Relaxed point defects in Hf3Al4C6 (R-3m)

Each is one defect in a periodic cell, named by the atoms that it adds and removes. Nearby atoms may have rearranged, and its site needn't be the most stable one. Unless it was free, the lattice is the bulk crystal's, which may come from another functional.

O in place of one C atom (Al28C41Hf21O), relaxed in r2SCAN:
91
Lattice="-6.6247 -5.7371 0 1.6562 -8.6057 0 -3.3123 -1.9124 16.2884" pbc="T T T"
Hf -3.31 -11.472 0.008
Hf -4.965 -8.604 0.006
Hf -1.654 -8.602 0.011
Hf -6.625 -5.737 0.022
Hf -3.312 -5.736 0.005
Hf 0.007 -5.739 0.007
Hf -1.652 -2.866 0.005
C -4.966 -10.523 1.358
C -1.648 -10.513 1.361
C 0.007 -7.651 1.364
C -3.315 -7.645 1.358
C -4.971 -4.782 1.367
C -1.652 -4.779 1.351
C 0.004 -1.905 1.365
Hf -4.965 -12.422 2.674
Hf -3.309 -9.56 2.666
Hf -0.005 -9.565 2.674
Hf -4.96 -6.695 2.672
Hf -1.661 -6.687 2.652
Hf -3.303 -3.819 2.651
Hf 0.003 -3.832 2.651
C -3.304 -11.467 4.062
C -4.964 -8.612 4.062
C -1.661 -8.602 4.062
C -3.303 -5.733 4.061
C -0.002 -5.732 4.062
C -1.654 -2.874 4.062
C -6.622 -5.735 4.204
Al -6.622 -7.736 4.944
Al -0.074 -7.604 4.944
Al -4.889 -4.736 4.944
Al -4.965 -10.515 4.96
Al -1.655 -10.517 4.96
Al -3.309 -7.649 4.96
Al -1.653 -4.779 4.959
Al -6.622 -5.736 6.673
C -6.611 -13.393 6.916
C -4.975 -10.502 6.894
C -1.662 -10.531 6.894
C -6.621 -7.634 6.916
C -3.293 -7.648 6.894
C -4.978 -4.786 6.916
C -1.654 -4.779 6.899
Al -6.62 -11.459 7.218
Al -3.33 -11.458 7.214
Al -4.943 -8.594 7.214
Al -1.657 -8.629 7.214
Al -3.299 -5.744 7.218
Al -1.666 -2.872 7.218
Al -6.609 -13.397 8.992
Al -6.618 -7.63 8.992
Al -4.983 -4.785 8.992
Al -4.983 -10.489 9.066
Al -1.669 -10.545 9.066
Al -3.277 -7.647 9.066
Al -1.653 -4.779 9.072
C -6.609 -11.508 9.395
C -3.352 -11.501 9.396
C -4.969 -8.553 9.396
C -1.608 -8.627 9.396
C -3.347 -5.729 9.395
C -1.63 -2.838 9.395
O -6.622 -5.736 9.571
Al -6.619 -11.48 11.337
Al -3.321 -11.478 11.339
Al -8.273 -8.598 11.338
Al -4.964 -8.592 11.339
Al -1.643 -8.611 11.339
Al -3.317 -5.734 11.337
Al -6.623 -5.736 11.454
C -6.61 -13.393 12.222
C -8.278 -10.517 12.232
C -4.97 -10.511 12.238
C -1.656 -10.523 12.239
C -6.621 -7.633 12.222
C -3.303 -7.647 12.238
C -4.98 -4.786 12.222
Hf -8.279 -12.429 13.632
Hf -6.622 -9.562 13.632
Hf -3.309 -9.561 13.633
Hf -3.308 -3.821 13.634
Hf -4.966 -12.415 13.656
Hf -8.29 -6.699 13.659
Hf -4.954 -6.698 13.655
C -8.276 -14.342 14.948
C -6.622 -11.471 14.949
C -3.311 -11.474 14.948
C -8.28 -8.605 14.947
C -4.965 -8.603 14.949
C -3.308 -5.736 14.947
C -6.623 -5.736 14.957
